Relaxed crystal structures

Zr5B4 (P-6m2), relaxed in r2SCAN:
{"group": "P-6m2", "cell": {"a": 3.189, "c": 29.952}, "sites": [["Zr", "1a", 0, 0, 0], ["Zr", "1d", "1/3", "2/3", 0.5], ["Zr", "2g", 0, 0, 0.1181], ["Zr", "2g", 0, 0, 0.2351], ["Zr", "2g", 0, 0, 0.4127], ["Zr", "2h", "1/3", "2/3", 0.3262], ["B", "2h", "1/3", "2/3", 0.0591], ["B", "2h", "1/3", "2/3", 0.1775], ["B", "2i", "2/3", "1/3", 0.0591], ["B", "2i", "2/3", "1/3", 0.1777]]}

Zr5B4 (P-6m2), relaxed in r2SCAN:
{"group": "P-6m2", "cell": {"a": 3.188, "c": 119.401}, "sites": [["Zr", "1a", 0, 0, 0], ["Zr", "2g", 0, 0, 0.0296], ["Zr", "2g", 0, 0, 0.0593], ["Zr", "2g", 0, 0, 0.0889], ["Zr", "2g", 0, 0, 0.1185], ["Zr", "2g", 0, 0, 0.1482], ["Zr", "2g", 0, 0, 0.1778], ["Zr", "2g", 0, 0, 0.2074], ["Zr", "2g", 0, 0, 0.2368], ["Zr", "2h", "1/3", "2/3", 0.2596], ["Zr", "2g", 0, 0, 0.2813], ["Zr", "2h", "1/3", "2/3", 0.3032], ["Zr", "2g", 0, 0, 0.3251], ["Zr", "2h", "1/3", "2/3", 0.3469], ["Zr", "2g", 0, 0, 0.3688], ["Zr", "2h", "1/3", "2/3", 0.3907], ["Zr", "2g", 0, 0, 0.4125], ["Zr", "2h", "1/3", "2/3", 0.4344], ["Zr", "2g", 0, 0, 0.4563], ["Zr", "2h", "1/3", "2/3", 0.4781], ["Zr", "1b", 0, 0, 0.5], ["B", "2h", "1/3", "2/3", 0.0148], ["B", "2h", "1/3", "2/3", 0.0444], ["B", "2h", "1/3", "2/3", 0.0741], ["B", "2h", "1/3", "2/3", 0.1037], ["B", "2h", "1/3", "2/3", 0.1333], ["B", "2h", "1/3", "2/3", 0.163], ["B", "2h", "1/3", "2/3", 0.1926], ["B", "2h", "1/3", "2/3", 0.2223], ["B", "2i", "2/3", "1/3", 0.0148], ["B", "2i", "2/3", "1/3", 0.0444], ["B", "2i", "2/3", "1/3", 0.0741], ["B", "2i", "2/3", "1/3", 0.1037], ["B", "2i", "2/3", "1/3", 0.1334], ["B", "2i", "2/3", "1/3", 0.163], ["B", "2i", "2/3", "1/3", 0.1926], ["B", "2i", "2/3", "1/3", 0.2224]]}

Zr5B4 (Immm), relaxed in r2SCAN:
{"group": "Immm", "cell": {"a": 3.519, "b": 23.286, "c": 3.221}, "sites": [["Zr", "2a", 0, 0, 0], ["Zr", "4g", 0, 0.4111, 0], ["Zr", "4h", 0, 0.2955, 0.5], ["B", "4g", 0, 0.1277, 0], ["B", "4h", 0, 0.1674, 0.5]]}

Zr5B4 (Pmmm), relaxed in r2SCAN:
{"group": "Pmmm", "cell": {"a": 3.521, "b": 23.359, "c": 3.193}, "sites": [["Zr", "1a", 0, 0, 0], ["Zr", "2n", 0, 0.1182, 0.5], ["Zr", "2m", 0, 0.2352, 0], ["Zr", "2p", 0.5, 0.3236, 0.5], ["Zr", "2m", 0, 0.4116, 0], ["Zr", "1h", 0.5, 0.5, 0.5], ["B", "2p", 0.5, 0.0392, 0.5], ["B", "2o", 0.5, 0.0783, 0], ["B", "2o", 0.5, 0.1575, 0], ["B", "2p", 0.5, 0.1967, 0.5]]}

Zr5B4 (Pnma), relaxed in r2SCAN:
{"group": "Pnma", "cell": {"a": 6.473, "b": 12.616, "c": 6.525}, "sites": [["Zr", "4c", 0.3692, 0.25, -0.0293], ["Zr", "8d", 0.1945, 0.1192, 0.3129], ["Zr", "8d", 0.0494, 0.0971, 0.8167], ["B", "4c", 0.9824, 0.25, 0.094], ["B", "4c", 0.2801, 0.25, 0.5949], ["B", "8d", 0.1098, 0.9584, 0.5162]]}

Zr5B4 (R-3m), relaxed in r2SCAN:
{"group": "R-3m", "cell": {"a": 3.192, "c": 45.061}, "sites": [["Zr", "3a", 0, 0, 0], ["Zr", "6c", 0, 0, 0.0777], ["Zr", "6c", 0, 0, 0.1952], ["B", "6c", 0, 0, 0.2939], ["B", "6c", 0, 0, 0.3729]]}
